Relaxed point defects in GaAlN2 (P-4m2)

Each is one defect in a periodic cell, named by the atoms that it adds and removes. Nearby atoms may have rearranged, and its site needn't be the most stable one. Unless it was free, the lattice is the bulk crystal's, which may come from another functional.

Ga in place of one N atom (Al40Ga41N79, charge -1, atomic moments summing to 0.8 μB), loosely relaxed in r2SCAN:
160
Lattice="6.2739 6.2739 0 -6.2739 6.2739 0 0 0 22.1432" pbc="T T T"
Ga 3.128 3.128 -0.001
Ga -3.146 6.283 -0.001
Ga 3.129 6.283 -0.001
Ga 3.129 9.402 -0.001
N -3.147 4.706 1.138
N 3.126 4.705 1.138
N -0.01 4.753 1.128
N -3.016 7.842 1.144
N -0.009 7.842 1.133
N 2.999 7.842 1.144
N -0.01 10.932 1.128
Ga -0.006 1.569 1.189
Ga -4.714 4.722 2.293
Ga -1.581 4.69 2.293
Ga 1.56 4.689 2.293
Ga 4.693 4.721 2.293
Ga -1.522 7.842 2.316
Ga 1.504 7.842 2.316
Ga -4.498 7.842 2.457
Ga 4.484 7.843 2.456
N -1.648 3.202 3.545
N 1.632 3.202 3.546
N -4.642 6.209 3.546
N 4.626 6.209 3.545
N -1.561 6.269 3.462
N 1.545 6.268 3.461
N -1.561 9.416 3.462
N 1.545 9.416 3.461
Ga -0.009 3.139 4.584
Ga -0.007 6.265 4.609
Ga 6.265 6.272 4.584
Ga -0.008 9.42 4.609
Ga -3.096 6.245 4.652
Ga 3.08 6.245 4.651
Ga -3.097 9.44 4.652
Ga 3.08 9.44 4.651
N -0.008 1.569 5.75
N -3.144 4.705 5.833
N -0.007 4.705 5.779
N 3.129 4.706 5.833
N -3.125 7.842 5.781
N -0.008 7.842 5.768
N 3.11 7.842 5.78
N -0.007 10.979 5.779
Al 1.559 1.569 6.799
Al -1.566 4.698 6.831
Al 1.551 4.698 6.831
Al 4.708 4.713 6.831
Al -1.566 7.842 6.824
Al 1.551 7.842 6.824
Al 4.699 7.842 6.799
Al 1.551 10.987 6.831
N -1.57 3.126 7.89
N 1.556 3.126 7.89
N -4.718 6.285 7.89
N -1.569 6.274 7.895
N 1.556 6.274 7.895
N 4.704 6.285 7.89
N -1.569 9.41 7.895
N 1.556 9.41 7.895
Al -0.007 0.008 8.949
Al -0.007 3.129 8.949
Al 3.129 3.135 8.941
Al -3.145 6.276 8.941
Al 3.131 6.276 8.942
Al 3.131 9.408 8.941
Al -0.007 6.275 8.953
Al -0.007 9.41 8.953
N -0.007 1.569 10.023
N -3.143 4.705 10.009
N -0.006 4.702 10.015
N 3.131 4.705 10.009
N -3.143 7.842 10.015
N -0.006 7.842 10.022
N 3.13 7.842 10.015
N -0.006 10.983 10.015
Al 1.563 1.569 11.076
Al -1.576 4.705 11.072
Al 1.564 4.705 11.071
Al 4.698 4.706 11.072
Al -1.577 7.842 11.075
Al 1.564 7.842 11.076
Al 4.697 7.842 11.076
Al 1.564 10.98 11.071
N -1.577 3.139 12.137
N 1.564 3.139 12.137
N -4.71 6.272 12.137
N -1.577 6.272 12.137
N 1.564 6.272 12.137
N 4.697 6.272 12.137
N -1.577 9.412 12.137
N 1.564 9.413 12.137
Al -0.007 3.139 13.198
Al 3.13 3.139 13.203
Al -3.144 6.272 13.203
Al -0.007 6.272 13.199
Al 3.131 6.272 13.203
Al 6.267 6.272 13.198
Al -0.007 9.413 13.199
Al 3.131 9.413 13.203
N -0.008 1.569 14.251
N -3.145 4.706 14.267
N -0.008 4.705 14.26
N 3.129 4.705 14.267
N -3.147 7.843 14.26
N -0.008 7.842 14.254
N 3.132 7.843 14.261
N -0.008 10.98 14.26
Al -1.569 1.569 15.323
Al 1.554 1.569 15.322
Al -1.574 4.705 15.331
Al 1.558 4.705 15.33
Al 4.7 4.707 15.331
Al -1.574 7.842 15.32
Al 1.559 7.842 15.32
Al 1.558 10.98 15.33
N -1.566 3.132 16.368
N 1.552 3.132 16.367
N -4.722 6.279 16.367
N -1.573 6.278 16.364
N 1.56 6.278 16.364
N 4.708 6.279 16.368
N -1.573 9.407 16.364
N 1.559 9.407 16.364
Ga -0.006 3.137 17.542
Ga 3.124 3.125 17.512
Ga -3.15 6.286 17.512
Ga -0.006 6.282 17.524
Ga 3.135 6.285 17.513
Ga 6.268 6.274 17.542
Ga -0.006 9.403 17.524
Ga 3.135 9.4 17.513
N -3.144 4.706 18.606
N 3.13 4.705 18.606
N -0.007 1.569 18.682
N -0.006 4.72 18.658
N -3.136 7.843 18.655
N -0.006 7.842 18.668
N 3.124 7.843 18.655
N -0.006 10.965 18.658
Ga -1.605 4.751 19.774
Ga 1.592 4.751 19.776
Ga -4.7 7.843 19.825
Ga -1.577 7.843 19.823
Ga 1.565 7.842 19.822
Ga 4.686 7.842 19.826
Ga -1.605 10.934 19.774
Ga 1.592 10.934 19.776
N -1.652 3.194 20.879
N 1.634 3.194 20.879
N -4.64 6.217 20.879
N 4.623 6.217 20.879
N -1.576 6.28 20.959
N 1.559 6.281 20.96
N -1.576 9.404 20.959
N 1.559 9.404 20.96
Ga -0.009 3.297 21.913
Ga -0.009 12.388 21.913
Ga -0.009 6.304 22.116
Ga -0.009 9.381 22.116

Al in place of one N atom (Al41Ga40N79, charge +2), loosely relaxed in r2SCAN:
160
Lattice="6.2739 6.2739 0 -6.2739 6.2739 0 0 0 22.1432" pbc="T T T"
Ga -3.138 6.308 0.03
Ga -0.045 6.275 0.008
Ga -3.138 9.377 0.03
Ga -0.045 9.41 0.008
N 3.233 7.842 1.032
N 0.018 4.662 1.146
N 0.018 11.023 1.146
N -3.146 4.744 1.175
N 3.128 4.667 1.174
N -3.25 7.842 1.198
N 0.008 7.842 1.15
Ga -1.561 4.689 2.33
Ga 4.713 4.722 2.33
Ga -1.598 7.843 2.333
Ga 1.62 7.842 2.309
Ga -4.695 4.724 2.365
Ga 1.579 4.687 2.365
Ga 1.463 1.569 2.496
Ga -1.078 1.569 2.608
N -1.543 6.269 3.436
N 1.601 6.287 3.428
N -1.543 9.417 3.435
N 1.601 9.398 3.428
N -1.544 3.185 3.514
N 1.619 3.191 3.538
N -4.655 6.22 3.538
N 4.73 6.227 3.513
Ga -3.124 3.136 4.63
Ga -3.081 6.26 4.649
Ga 0.024 6.288 4.604
Ga 3.15 6.275 4.629
Ga -3.082 9.425 4.649
Ga 0.023 9.397 4.604
Ga 0.042 3.179 4.685
Ga -6.232 6.233 4.684
N 0.02 7.842 5.745
N 0.019 1.569 5.763
N -3.113 4.694 5.774
N 0.023 4.746 5.777
N 3.161 4.718 5.774
N -3.102 7.843 5.76
N 3.148 7.843 5.754
N 0.023 10.939 5.776
Al -1.556 1.569 6.826
Al -4.682 4.695 6.837
Al -1.549 4.711 6.838
Al 1.592 4.717 6.837
Al -4.679 7.843 6.824
Al -1.542 7.843 6.83
Al 1.583 7.843 6.826
Al -1.55 10.974 6.838
N -1.555 3.136 7.876
N 1.582 3.139 7.872
N -4.692 6.273 7.873
N -1.555 6.279 7.883
N 1.58 6.282 7.883
N 4.719 6.275 7.876
N -1.555 9.407 7.883
N 1.58 9.404 7.883
Al 0.012 3.135 8.949
Al -6.262 6.276 8.949
Al -3.126 3.135 8.952
Al -3.127 6.275 8.952
Al 0.011 6.275 8.956
Al 3.148 6.276 8.952
Al -3.127 9.41 8.952
Al 0.011 9.41 8.956
N 0.006 1.569 10.01
N -3.132 4.705 10.009
N 0.005 4.703 10.01
N 3.142 4.706 10.009
N -3.133 7.843 10.011
N 0.004 7.843 10.014
N 3.143 7.843 10.012
N 0.005 10.982 10.01
Al -1.564 1.569 11.073
Al -4.702 4.706 11.073
Al -1.565 4.704 11.074
Al 1.572 4.705 11.074
Al -4.702 7.842 11.074
Al -1.566 7.842 11.075
Al 1.572 7.843 11.075
Al -1.565 10.981 11.074
N -1.57 3.135 12.143
N 1.568 3.137 12.142
N -4.706 6.274 12.142
N -1.571 6.273 12.142
N 1.567 6.273 12.142
N 4.704 6.276 12.142
N -1.57 9.412 12.142
N 1.567 9.411 12.142
Al -0.002 0.001 13.195
Al -0.002 3.135 13.195
Al 3.135 3.137 13.197
Al -3.139 6.274 13.197
Al -0.003 6.273 13.195
Al 3.134 6.274 13.197
Al -0.004 9.412 13.195
Al 3.133 9.411 13.197
N -0.004 1.568 14.277
N -3.144 4.704 14.276
N -0.008 4.703 14.272
N 3.13 4.706 14.276
N -3.142 7.842 14.276
N -0.01 7.842 14.271
N 3.126 7.842 14.279
N -0.008 10.982 14.272
Al 1.564 1.568 15.321
Al -1.575 4.708 15.317
Al 1.558 4.703 15.313
Al 4.699 4.702 15.316
Al -1.575 7.842 15.321
Al 1.551 7.842 15.319
Al 4.698 7.842 15.314
Al 1.558 10.981 15.313
N -1.58 3.135 16.388
N 1.565 3.139 16.393
N -4.709 6.271 16.394
N -1.577 6.273 16.392
N 1.54 6.268 16.387
N 4.694 6.275 16.388
N -1.577 9.412 16.392
N 1.54 9.417 16.388
Ga -0.006 3.153 17.499
Ga -3.139 6.279 17.52
Ga -0.022 6.278 17.528
Ga 3.11 6.257 17.486
Ga -3.14 9.405 17.52
Ga -0.022 9.407 17.528
Ga 3.11 9.428 17.486
Ga -0.006 12.531 17.499
N 3.06 7.842 18.635
N 0.019 1.568 18.658
N -3.152 4.695 18.678
N -0.037 4.694 18.698
N 3.122 4.715 18.678
N -3.136 7.842 18.687
N -0.025 7.842 18.697
N -0.037 10.991 18.698
Ga 4.665 7.842 19.583
Ga -1.606 4.735 19.813
Ga 1.55 4.716 19.772
Ga 4.668 4.676 19.813
Ga -4.694 7.842 19.802
Ga -1.583 7.842 19.832
Ga 1.53 7.842 19.82
Ga 1.55 10.968 19.772
N 1.632 3.155 20.934
N -4.641 6.255 20.933
N -1.667 3.087 20.978
N -1.595 6.269 21.007
N 1.49 6.259 20.96
N 4.607 6.324 20.977
N -1.595 9.416 21.007
N 1.49 9.425 20.96
Al -1.553 1.568 22.103
Ga 0.142 3.21 22.056
Ga 2.945 6.111 22.137
Ga -6.132 6.201 22.056
Ga 2.945 9.574 22.137

Al in place of one N atom (Al41Ga40N79, charge +4), loosely relaxed in r2SCAN:
160
Lattice="6.2739 6.2739 0 -6.2739 6.2739 0 0 0 22.1432" pbc="T T T"
Al -1.513 1.568 0.032
Ga -3.111 6.296 -0.001
Ga -3.111 9.389 -0.001
N 0.018 7.842 1.148
N 3.217 7.842 1.078
N 0.011 4.741 1.178
N 3.125 4.66 1.177
N -3.149 4.751 1.177
N -3.136 7.843 1.15
N 0.011 10.944 1.178
Ga -1.573 4.72 2.329
Ga -1.537 7.843 2.342
Ga 1.541 7.842 2.345
Ga -1.573 10.964 2.329
Ga -4.7 4.701 2.361
Ga 1.573 4.709 2.361
Ga -4.51 7.842 2.464
Ga 4.615 7.843 2.571
N -1.562 6.274 3.442
N 1.589 6.282 3.44
N -1.562 9.411 3.442
N 1.589 9.403 3.44
N 1.556 3.142 3.457
N -1.561 3.174 3.475
N 4.713 6.237 3.475
N -4.718 6.269 3.457
Ga -3.105 6.273 4.649
Ga 0.003 6.279 4.631
Ga -3.105 9.412 4.649
Ga 0.003 9.406 4.631
Ga 0.011 3.146 4.67
Ga -6.263 6.266 4.67
Ga 3.115 6.264 4.667
Ga 3.115 9.421 4.667
N 0.001 1.569 5.749
N 0.008 4.716 5.747
N -3.133 7.842 5.744
N 0.006 7.842 5.739
N 3.141 7.842 5.746
N 0.008 10.969 5.747
N -3.136 4.712 5.751
N 3.138 4.699 5.751
Al -1.567 1.568 6.843
Al -4.705 4.705 6.846
Al -1.561 4.711 6.842
Al 1.569 4.706 6.846
Al -4.699 7.842 6.84
Al -1.559 7.842 6.836
Al 1.566 7.842 6.84
Al -1.561 10.974 6.842
N -1.566 3.139 7.863
N 1.57 3.136 7.866
N -4.704 6.275 7.866
N -1.565 6.277 7.866
N 1.572 6.275 7.866
N 4.708 6.272 7.863
N -1.565 9.408 7.866
N 1.572 9.409 7.866
Al -3.134 3.138 8.958
Al 0.002 3.138 8.958
Al -6.272 6.273 8.958
Al -3.134 6.274 8.957
Al 0.003 6.274 8.958
Al 3.14 6.273 8.958
Al -3.134 9.41 8.957
Al 0.003 9.41 8.958
N 0.001 1.569 10.001
N -3.135 4.706 10.003
N 0.002 4.705 10.003
N 3.139 4.705 10.003
N -3.136 7.842 10.003
N 0.002 7.842 10.004
N 3.14 7.842 10.002
N 0.002 10.979 10.003
Al -1.567 1.569 11.075
Al 1.569 1.569 11.075
Al -4.704 4.706 11.076
Al -1.567 4.705 11.076
Al 1.57 4.705 11.076
Al 4.707 4.706 11.076
Al -1.567 7.842 11.075
Al 1.571 7.842 11.075
N -1.568 3.135 12.141
N 1.57 3.136 12.14
N -4.704 6.275 12.14
N -1.568 6.274 12.139
N 1.569 6.274 12.14
N 4.706 6.275 12.141
N -1.568 9.411 12.139
N 1.569 9.411 12.14
Al 0.001 0.001 13.194
Al -3.137 3.136 13.194
Al 0.001 3.136 13.194
Al -3.135 6.274 13.194
Al 0 6.274 13.194
Al 3.137 6.274 13.194
Al -3.135 9.411 13.194
Al 0 9.411 13.194
N 0.004 1.569 14.281
N -3.136 4.704 14.278
N 0 4.704 14.278
N 3.138 4.707 14.278
N -3.134 7.843 14.278
N -0.002 7.842 14.278
N 3.134 7.843 14.281
N 0 10.981 14.277
Al -1.568 1.568 15.308
Al -4.705 4.705 15.308
Al -1.568 4.709 15.311
Al 1.569 4.706 15.308
Al -4.698 7.842 15.314
Al -1.568 7.842 15.316
Al 1.562 7.842 15.313
Al -1.568 10.976 15.311
N -1.568 3.136 16.396
N 1.58 3.141 16.4
N -4.694 6.269 16.399
N -1.569 6.273 16.404
N 1.555 6.27 16.399
N 4.706 6.275 16.396
N -1.569 9.412 16.404
N 1.555 9.415 16.399
Ga -3.147 3.149 17.481
Ga 0.009 3.15 17.483
Ga -3.13 6.28 17.514
Ga -0.008 6.279 17.516
Ga 3.127 6.262 17.481
Ga -3.13 9.405 17.514
Ga -0.008 9.406 17.516
Ga 0.009 12.535 17.483
N 0.035 1.568 18.667
N -3.13 4.689 18.701
N -0.012 4.688 18.703
N 3.144 4.722 18.701
N -3.133 7.842 18.703
N -0.006 7.842 18.705
N 3.096 7.843 18.664
N -0.012 10.997 18.704
Ga 4.7 7.842 19.594
Ga -1.573 4.742 19.79
Ga 1.567 4.713 19.763
Ga -4.692 7.842 19.797
Ga -1.57 7.843 19.81
Ga 1.553 7.842 19.804
Ga -1.573 10.943 19.79
Ga 1.567 10.972 19.763
N 1.615 3.142 20.97
N -4.659 6.268 20.97
N -1.572 6.263 20.999
N 1.521 6.262 20.969
N -1.572 9.422 20.999
N 1.521 9.423 20.969
N -1.583 3.061 21.059
N 4.691 6.35 21.059
Ga -3.308 3.31 22.138
Ga 0.15 3.355 22.085
Ga 2.966 6.101 22.138
Ga -0.027 6.306 22.132
Ga -0.027 9.379 22.132
Ga 0.15 12.329 22.085

Al in place of one N atom (Al41Ga40N79, charge -2), loosely relaxed in r2SCAN:
160
Lattice="6.2739 6.2739 0 -6.2739 6.2739 0 0 0 22.1432" pbc="T T T"
Ga -3.123 6.298 0.024
Ga -0.045 6.282 0.004
Ga -3.123 9.387 0.024
Ga -0.045 9.402 0.004
Al -1.496 1.567 0.058
Ga 0.311 3.039 0.347
Ga -5.961 6.372 0.348
N 3.032 7.842 0.906
N 0.027 7.842 1.14
N -3.119 4.711 1.158
N 3.155 4.7 1.158
N 0.065 4.814 1.202
N -3.045 7.843 1.169
N 0.066 10.87 1.202
Ga 1.471 1.568 2.229
Ga -1.52 4.666 2.3
Ga -1.52 7.843 2.317
Ga 1.638 7.842 2.254
Ga -1.521 11.018 2.3
Ga -1.082 1.568 2.424
Ga -4.659 4.699 2.356
Ga 1.615 4.711 2.356
N -1.534 3.185 3.548
N 1.651 3.172 3.52
N -4.622 6.238 3.52
N 4.74 6.226 3.549
N -1.521 6.268 3.464
N 1.632 6.309 3.465
N -1.521 9.417 3.464
N 1.632 9.376 3.465
Ga -3.095 3.134 4.621
Ga 0.068 3.156 4.615
Ga -6.206 6.255 4.615
Ga -3.075 6.266 4.613
Ga 0.047 6.28 4.583
Ga 3.179 6.277 4.621
Ga -3.075 9.419 4.612
Ga 0.047 9.404 4.583
N 0.04 1.569 5.78
N -3.102 4.702 5.805
N 0.044 4.731 5.787
N 3.172 4.708 5.805
N -3.089 7.842 5.783
N 0.033 7.842 5.768
N 3.164 7.842 5.795
N 0.044 10.954 5.787
Al -1.532 1.568 6.804
Al -4.671 4.701 6.817
Al -1.531 4.707 6.811
Al 1.603 4.709 6.817
Al -4.668 7.842 6.803
Al -1.531 7.842 6.81
Al 1.594 7.842 6.811
Al -1.531 10.978 6.811
N -1.543 3.135 7.891
N 1.589 3.135 7.892
N -4.685 6.276 7.892
N -1.544 6.276 7.895
N 1.587 6.278 7.898
N 4.732 6.275 7.891
N -1.544 9.409 7.895
N 1.587 9.406 7.898
Al -3.117 3.136 8.937
Al 0.02 3.135 8.94
Al -6.254 6.276 8.94
Al -3.118 6.275 8.938
Al 0.018 6.274 8.945
Al 3.157 6.275 8.937
Al -3.118 9.41 8.938
Al 0.018 9.411 8.945
N 0.007 1.569 10.018
N -3.129 4.705 10.014
N 0.007 4.703 10.018
N 3.145 4.706 10.014
N -3.13 7.842 10.016
N 0.008 7.842 10.02
N 3.146 7.842 10.015
N 0.008 10.981 10.018
Al -1.565 1.569 11.071
Al -4.7 4.705 11.071
Al -1.565 4.705 11.071
Al 1.574 4.706 11.071
Al -4.701 7.842 11.071
Al -1.565 7.842 11.071
Al 1.575 7.842 11.072
Al -1.565 10.98 11.071
N -1.575 3.136 12.138
N 1.564 3.137 12.137
N -4.71 6.274 12.137
N -1.574 6.274 12.137
N 1.564 6.274 12.139
N 4.699 6.275 12.138
N -1.574 9.411 12.137
N 1.564 9.411 12.138
Al -0.009 3.136 13.201
Al 3.13 3.137 13.202
Al -3.144 6.274 13.202
Al -0.008 6.273 13.202
Al 3.128 6.274 13.205
Al 6.265 6.275 13.201
Al -0.008 9.411 13.202
Al 3.128 9.411 13.205
N -0.015 1.569 14.26
N -3.157 4.706 14.263
N -0.022 4.703 14.257
N 3.117 4.705 14.262
N -3.154 7.843 14.26
N -0.024 7.842 14.258
N 3.113 7.843 14.266
N -0.022 10.982 14.257
Al 1.552 1.569 15.336
Al -1.59 4.708 15.334
Al 1.542 4.698 15.329
Al 4.684 4.703 15.334
Al -1.591 7.843 15.338
Al 1.535 7.843 15.336
Al 4.685 7.842 15.328
Al 1.542 10.987 15.33
N -1.595 3.134 16.364
N 1.545 3.135 16.374
N -4.729 6.276 16.374
N -1.604 6.274 16.373
N 1.512 6.263 16.36
N 4.679 6.277 16.364
N -1.604 9.411 16.373
N 1.512 9.422 16.36
Ga -0.026 3.134 17.533
Ga 3.087 6.25 17.503
Ga 6.248 6.277 17.533
Ga 3.087 9.435 17.502
Ga 3.108 3.129 17.559
Ga -3.166 6.282 17.559
Ga -0.049 6.263 17.552
Ga -0.049 9.422 17.552
N 3.009 7.843 18.569
N -0.029 1.569 18.663
N -3.167 4.698 18.652
N -0.059 4.684 18.67
N 3.107 4.713 18.652
N -3.188 7.843 18.69
N -0.071 7.843 18.658
N -0.059 11.001 18.67
Ga 4.584 7.843 19.639
Ga 1.524 4.682 19.802
Ga 1.498 7.842 19.807
Ga 1.525 11.003 19.803
Ga 1.514 1.569 19.909
Ga -1.614 4.662 19.867
Ga 4.66 4.75 19.867
Ga -1.619 7.843 19.85
N -1.786 3.044 20.902
N 1.434 6.257 20.894
N 4.487 6.367 20.901
N 1.435 9.428 20.894
N 1.625 3.181 20.954
N -4.649 6.23 20.954
N -1.588 6.256 20.971
N -1.588 9.429 20.972
Ga 2.918 6.15 22.078
Ga 2.919 9.535 22.078

Al in place of one N atom (Al41Ga40N79, charge +3, atomic moments summing to 0.6 μB), loosely relaxed in r2SCAN:
160
Lattice="6.2739 6.2739 0 -6.2739 6.2739 0 0 0 22.1432" pbc="T T T"
Ga 2.967 6.111 0.002
Ga -3.12 6.302 0.015
Ga -0.03 6.296 -0.001
Ga -3.12 9.383 0.015
Ga -0.03 9.389 -0.001
Ga 2.967 9.574 0.002
N 3.26 7.842 1.073
N -3.148 4.748 1.177
N 0.013 4.706 1.161
N 3.126 4.663 1.177
N -3.206 7.843 1.176
N 0.017 7.842 1.154
N 0.013 10.979 1.161
Ga -1.569 4.706 2.333
Ga 4.705 4.705 2.333
Ga -1.575 7.842 2.337
Ga 1.589 7.842 2.334
Ga -4.701 4.712 2.363
Ga 1.573 4.699 2.363
Ga 1.567 1.568 2.455
Ga -1.359 1.568 2.564
N -1.56 6.272 3.439
N 1.589 6.283 3.436
N -1.56 9.413 3.439
N 1.589 9.402 3.436
N -1.562 3.183 3.501
N 1.573 3.163 3.493
N -4.701 6.248 3.493
N 4.712 6.227 3.501
Ga -3.106 6.27 4.643
Ga 0.006 6.283 4.619
Ga 3.126 6.27 4.649
Ga -3.107 9.414 4.643
Ga 0.006 9.401 4.619
Ga 3.126 9.414 4.649
Ga 0.016 3.162 4.678
Ga 0.016 12.523 4.678
N -3.125 7.842 5.75
N 0.007 7.842 5.743
N 0.004 1.569 5.757
N -3.132 4.706 5.76
N 0.01 4.73 5.763
N 3.142 4.705 5.76
N 3.139 7.842 5.752
N 0.01 10.954 5.763
Al -1.566 1.568 6.835
Al -4.698 4.699 6.841
Al -1.562 4.713 6.838
Al 1.576 4.712 6.841
Al -4.695 7.842 6.833
Al -1.558 7.842 6.832
Al 1.57 7.842 6.833
Al -1.562 10.972 6.838
N -1.564 3.139 7.868
N 1.573 3.138 7.869
N -4.701 6.273 7.869
N -1.565 6.278 7.874
N 1.574 6.278 7.875
N 4.71 6.272 7.868
N -1.565 9.407 7.874
N 1.574 9.406 7.875
Al -3.132 3.136 8.955
Al 0.004 3.137 8.952
Al -6.27 6.274 8.952
Al -3.134 6.275 8.954
Al 0.004 6.275 8.956
Al 3.142 6.274 8.955
Al -3.134 9.41 8.954
Al 0.004 9.409 8.956
N 0.002 1.569 10.005
N -3.135 4.705 10.006
N 0.002 4.705 10.007
N 3.139 4.705 10.006
N -3.137 7.842 10.007
N 0.002 7.842 10.01
N 3.141 7.842 10.007
N 0.002 10.98 10.006
Al -1.566 1.569 11.074
Al 1.569 1.569 11.074
Al -4.704 4.706 11.075
Al -1.567 4.705 11.075
Al 1.57 4.705 11.075
Al 4.707 4.706 11.075
Al -1.568 7.842 11.075
Al 1.571 7.842 11.075
N -1.569 3.136 12.142
N 1.569 3.137 12.142
N -4.705 6.274 12.142
N -1.569 6.273 12.142
N 1.569 6.274 12.142
N 4.705 6.275 12.142
N -1.569 9.411 12.142
N 1.569 9.411 12.142
Al 0 0.001 13.195
Al -3.138 3.137 13.196
Al 0 3.136 13.195
Al 3.137 3.137 13.196
Al -3.137 6.274 13.196
Al -0.001 6.274 13.194
Al 3.136 6.274 13.196
Al -0.001 9.411 13.195
N 0.002 1.569 14.28
N -3.138 4.705 14.278
N -0.003 4.704 14.275
N 3.135 4.706 14.278
N -3.137 7.843 14.279
N -0.006 7.842 14.276
N 3.132 7.843 14.281
N -0.003 10.981 14.275
Al -1.57 1.569 15.312
Al -1.57 4.709 15.314
Al 1.565 4.705 15.311
Al -4.703 7.842 15.318
Al -1.57 7.843 15.32
Al 1.558 7.842 15.316
Al -1.57 10.976 15.314
Al 1.565 10.98 15.311
N -1.57 3.136 16.393
N 1.576 3.141 16.396
N -4.699 6.27 16.396
N -1.57 6.272 16.398
N 1.55 6.269 16.393
N 4.704 6.275 16.393
N -1.571 9.413 16.398
N 1.55 9.416 16.393
Ga 0.006 3.154 17.493
Ga -3.133 6.279 17.517
Ga -0.011 6.279 17.522
Ga 3.121 6.26 17.482
Ga -3.132 9.406 17.517
Ga -0.012 9.406 17.522
Ga 3.121 9.425 17.482
Ga 0.006 12.532 17.493
N 0.032 1.569 18.663
N -3.133 4.69 18.688
N -0.018 4.694 18.703
N 3.141 4.721 18.688
N -3.13 7.843 18.694
N -0.009 7.842 18.702
N 3.084 7.843 18.65
N -0.018 10.991 18.703
Ga 4.689 7.843 19.588
Ga -1.584 4.739 19.803
Ga 1.568 4.72 19.767
Ga -4.688 7.843 19.799
Ga -1.572 7.843 19.82
Ga 1.548 7.842 19.813
Ga -1.584 10.947 19.803
Ga 1.568 10.965 19.767
N 1.634 3.154 20.945
N -4.64 6.257 20.945
N -1.617 3.077 21.019
N -1.578 6.267 21.004
N 1.517 6.264 20.97
N 4.657 6.334 21.02
N -1.578 9.418 21.004
N 1.517 9.421 20.97
Al -1.51 1.569 22.135
Ga 0.156 3.302 22.061
Ga 0.156 12.383 22.061

Al in place of one N atom (Al41Ga40N79, charge +1, atomic moments summing to 0.6 μB), loosely relaxed in r2SCAN:
160
Lattice="6.2739 6.2739 0 -6.2739 6.2739 0 0 0 22.1432" pbc="T T T"
Ga -0.047 6.249 0.009
Ga -3.118 6.306 0.025
Ga -3.116 9.378 0.024
Ga -0.045 9.434 0.008
Al 4.646 7.84 0.088
N 3.02 7.843 0.947
N 0.03 4.626 1.139
N -0.015 7.843 1.136
N 0.031 11.06 1.138
N -3.145 4.739 1.169
N 3.129 4.672 1.169
N -3.18 7.842 1.186
Ga -1.553 4.666 2.316
Ga 4.721 4.745 2.316
Ga -1.583 7.842 2.328
Ga 1.583 7.844 2.29
Ga 1.468 1.576 2.408
Ga -4.693 4.733 2.361
Ga 1.581 4.68 2.362
Ga -1.099 1.566 2.555
N -1.539 6.259 3.434
N 1.591 6.288 3.43
N -1.539 9.426 3.434
N 1.591 9.4 3.43
N -1.546 3.176 3.528
N 1.625 3.177 3.533
N -4.652 6.241 3.527
N 4.728 6.233 3.53
Ga -3.129 3.136 4.621
Ga -3.084 6.262 4.635
Ga 0.021 6.281 4.601
Ga 3.144 6.276 4.622
Ga -3.082 9.425 4.637
Ga 0.021 9.404 4.6
Ga 0.045 3.17 4.667
Ga -6.228 6.242 4.667
N 0.018 7.843 5.748
N 0.02 1.569 5.771
N -3.117 4.696 5.778
N 0.023 4.738 5.78
N 3.158 4.717 5.78
N -3.101 7.843 5.762
N 3.144 7.843 5.76
N 0.024 10.947 5.78
Al -1.556 1.569 6.818
Al -4.683 4.696 6.832
Al -1.551 4.709 6.83
Al 1.591 4.715 6.832
Al -4.679 7.843 6.819
Al -1.544 7.843 6.823
Al 1.58 7.843 6.82
Al -1.55 10.976 6.83
N -1.556 3.135 7.879
N 1.582 3.138 7.878
N -4.692 6.274 7.878
N -1.556 6.278 7.885
N 1.58 6.281 7.887
N 4.718 6.276 7.879
N -1.556 9.408 7.885
N 1.58 9.404 7.886
Al -3.125 3.135 8.949
Al 0.011 3.136 8.946
Al -6.263 6.276 8.946
Al -3.126 6.275 8.949
Al 3.149 6.276 8.949
Al -3.126 9.41 8.949
Al 0.01 6.275 8.952
Al 0.01 9.41 8.952
N 0.006 1.569 10.012
N -3.131 4.705 10.011
N 0.006 4.704 10.012
N 3.143 4.706 10.011
N -3.132 7.843 10.013
N 0.005 7.843 10.016
N 3.145 7.843 10.014
N 0.006 10.981 10.012
Al -1.563 1.568 11.074
Al -4.701 4.706 11.073
Al -1.564 4.705 11.074
Al 1.573 4.705 11.073
Al -4.701 7.842 11.074
Al -1.565 7.842 11.075
Al 1.573 7.842 11.075
Al -1.564 10.98 11.074
N -1.568 3.136 12.144
N 1.569 3.137 12.142
N -4.704 6.274 12.142
N -1.569 6.273 12.143
N 1.569 6.273 12.142
N 4.706 6.275 12.144
N -1.569 9.412 12.143
N 1.569 9.411 12.142
Al 0.001 0.001 13.198
Al 0.001 3.136 13.199
Al 3.136 3.137 13.2
Al -3.138 6.274 13.2
Al -0.001 6.273 13.199
Al 3.135 6.274 13.2
Al -0.001 9.411 13.199
Al 3.135 9.411 13.2
N -0.001 1.568 14.275
N -3.143 4.704 14.274
N -0.005 4.703 14.271
N 3.131 4.706 14.274
N -3.141 7.842 14.275
N -0.007 7.842 14.271
N 3.126 7.842 14.276
N -0.005 10.981 14.271
Al 1.567 1.568 15.329
Al -1.574 4.706 15.322
Al 1.56 4.703 15.324
Al 4.7 4.705 15.322
Al -1.573 7.842 15.327
Al 1.553 7.842 15.328
Al 4.699 7.842 15.318
Al 1.56 10.981 15.324
N -1.579 3.132 16.382
N 1.565 3.139 16.394
N -4.709 6.271 16.394
N -1.576 6.271 16.385
N 1.543 6.268 16.389
N 4.695 6.279 16.382
N -1.576 9.414 16.385
N 1.543 9.416 16.389
Ga -0.01 3.142 17.51
Ga -3.134 6.273 17.528
Ga -0.024 6.271 17.536
Ga 3.116 6.264 17.501
Ga 6.264 6.268 17.51
Ga -3.135 9.41 17.528
Ga -0.024 9.413 17.536
Ga 3.117 9.42 17.5
N 3.076 7.843 18.647
N 0.011 1.568 18.67
N -3.141 4.689 18.677
N -0.043 4.684 18.69
N 3.132 4.72 18.675
N -3.125 7.842 18.675
N -0.025 7.842 18.685
N -0.043 11 18.69
Ga 4.67 7.842 19.654
Ga -1.598 4.699 19.843
Ga 1.547 4.701 19.768
Ga 4.674 4.709 19.841
Ga -4.681 7.843 19.802
Ga -1.576 7.841 19.838
Ga 1.527 7.842 19.821
Ga 1.547 10.983 19.767
N 1.662 3.158 20.916
N 1.461 6.244 20.926
N -4.615 6.253 20.917
N 1.463 9.44 20.925
N -1.667 3.065 21.021
N -1.585 6.26 20.994
N 4.603 6.342 21.016
N -1.584 9.424 20.993
Ga 0.218 3.064 22.126
Ga 2.905 6.108 22.115
Ga -6.068 6.338 22.113
Ga 2.908 9.577 22.115
